Relaxed structures: AgTaO3/LaAl0.25Sc0.75O3 on LaAl0.25Sc0.75O3(001)

Each layer is strained to the substrate's lattice, and an alloy is one ordered cell. In a superlattice, the layers' middles were held while the interfaces relaxed.

Bulk AgTaO3, strained in its (001) plane, started from a⁻a⁻c⁺ tilts (AgTaO3), relaxed in r2SCAN:
{"group": "Pnma", "cell": {"a": 5.64, "b": 7.783, "c": 5.64}, "sites": [["Ag", "4c", 0.0002, 0.75, 0.4967], ["O", "4c", 0.0003, 0.25, 0.0645], ["O", "8d", 0.2493, 0.0321, 0.7492], ["Ta", "4a", 0, 0, 0]]}

Bulk AgTaO3, strained in its (001) plane, started from a⁻a⁻c⁻ tilts (AgTaO3), relaxed in r2SCAN:
{"group": "C2/c", "cell": {"a": 9.597, "b": 5.64, "c": 5.64, "beta": 125.79}, "sites": [["Ag", "4e", 0, 0.2531, 0.25], ["O", "4e", 0, 0.1858, 0.75], ["O", "8f", 0.2181, 0.4954, 0.2228], ["Ta", "4c", 0.25, 0.25, 0]]}

A superlattice of the two layers (11 Ag, 3 Al, 13 La, 72 O, 10 Sc and 11 Ta atoms), relaxed in r2SCAN:
120
Lattice="5.64 0 0 0 5.64 0 0.0612 0.017 47.3899" pbc="T T T"
Sc 2.819 2.818 0.08
Ta 5.627 5.614 0.087
O 4.041 1.067 0.175
O 4.536 3.968 0.163
Ag 0.007 2.788 1.945
O 0.44 0.028 1.96
O 2.355 2.839 2.044
Ag 2.882 5.627 1.991
O 4.308 1.468 3.63
O 4.221 4.299 3.634
Ta 2.953 2.839 3.863
Ta 0.14 0.011 3.965
O 1.471 1.38 4.204
O 1.389 4.218 4.204
O 5.251 0.019 5.849
Ag 0.034 2.82 5.845
Ag 2.831 0.005 5.872
O 3.193 2.835 5.855
O 1.406 1.414 7.534
O 1.414 4.234 7.534
Ta 2.82 2.82 7.783
Ta 5.64 5.64 7.783
O 4.226 1.406 8.033
O 4.234 4.226 8.033
O 2.456 2.821 9.729
Ag 5.621 2.819 9.729
O 0.364 5.641 9.729
Ag 2.839 5.639 9.729
O 4.226 1.406 11.425
O 4.234 4.226 11.425
Ta 2.82 2.82 11.675
Ta 5.64 5.64 11.675
O 1.406 1.414 11.925
O 1.414 4.234 11.925
Ag 0.019 2.821 13.621
O 3.184 2.819 13.621
Ag 2.801 5.641 13.621
O 5.276 5.639 13.621
O 1.457 1.349 15.301
O 1.358 4.169 15.334
Ta 2.818 2.7 15.551
Ta 5.627 5.524 15.58
O 4.284 1.455 15.818
O 4.171 4.269 15.83
O 0.352 0.014 17.524
O 2.436 2.764 17.506
Ag 5.639 2.77 17.509
Ag 2.801 5.606 17.466
O 4.362 4.062 19.189
O 4.07 1.183 19.284
Ta 2.842 2.887 19.439
Ta 5.626 0.047 19.509
O 1.586 4.34 19.742
O 1.345 1.428 19.78
O 3.207 2.742 21.328
O 5.296 5.523 21.412
La 2.788 0.135 21.616
Ag 5.646 2.879 21.702
O 1.277 1.434 23.108
O 1.544 4.482 23.171
Sc 2.81 2.835 23.379
Al 0.032 5.618 23.435
O 4.152 1.19 23.655
O 4.399 4.202 23.739
O 0.438 0.128 25.317
La 5.617 2.652 25.286
O 2.362 2.919 25.373
La 2.855 5.487 25.36
O 3.946 1.111 27.037
O 4.553 3.929 27.016
Sc 5.648 0.012 27.397
Sc 2.841 2.826 27.391
O 1.139 1.704 27.767
O 1.722 4.538 27.76
La 2.796 0.184 29.437
O 3.325 2.706 29.409
La 0.057 3.022 29.436
O 5.191 5.535 29.498
O 1.218 1.519 31.059
O 1.518 4.45 31.054
Sc 2.844 2.827 31.399
Al 5.664 5.647 31.399
O 4.169 1.203 31.743
O 4.469 4.134 31.738
O 0.496 0.115 33.298
La 5.631 2.632 33.348
La 2.888 5.474 33.349
O 2.36 2.958 33.386
O 3.977 1.125 35.011
O 4.553 3.95 35.032
Sc 2.853 2.829 35.396
Sc 5.673 5.649 35.396
O 1.153 1.708 35.761
O 1.729 4.533 35.782
La 2.818 0.184 37.444
O 3.345 2.701 37.406
La 0.074 3.027 37.445
O 5.209 5.543 37.495
O 1.534 4.447 39.044
O 1.236 1.518 39.052
Sc 2.863 2.825 39.382
Al 5.678 5.645 39.374
O 4.186 1.202 39.726
O 4.484 4.133 39.721
O 0.505 0.1 41.26
La 5.656 2.626 41.313
La 2.9 5.466 41.319
O 2.384 2.948 41.364
O 3.993 1.105 42.99
O 4.58 3.92 43.014
Sc 0.06 5.627 43.317
Sc 2.869 2.816 43.374
O 1.175 1.679 43.697
O 1.748 4.518 43.709
La 2.843 0.186 45.37
O 3.338 2.675 45.393
La 0.065 2.991 45.367
O 5.239 5.524 45.407
O 1.269 1.467 46.922
O 1.569 4.385 46.906
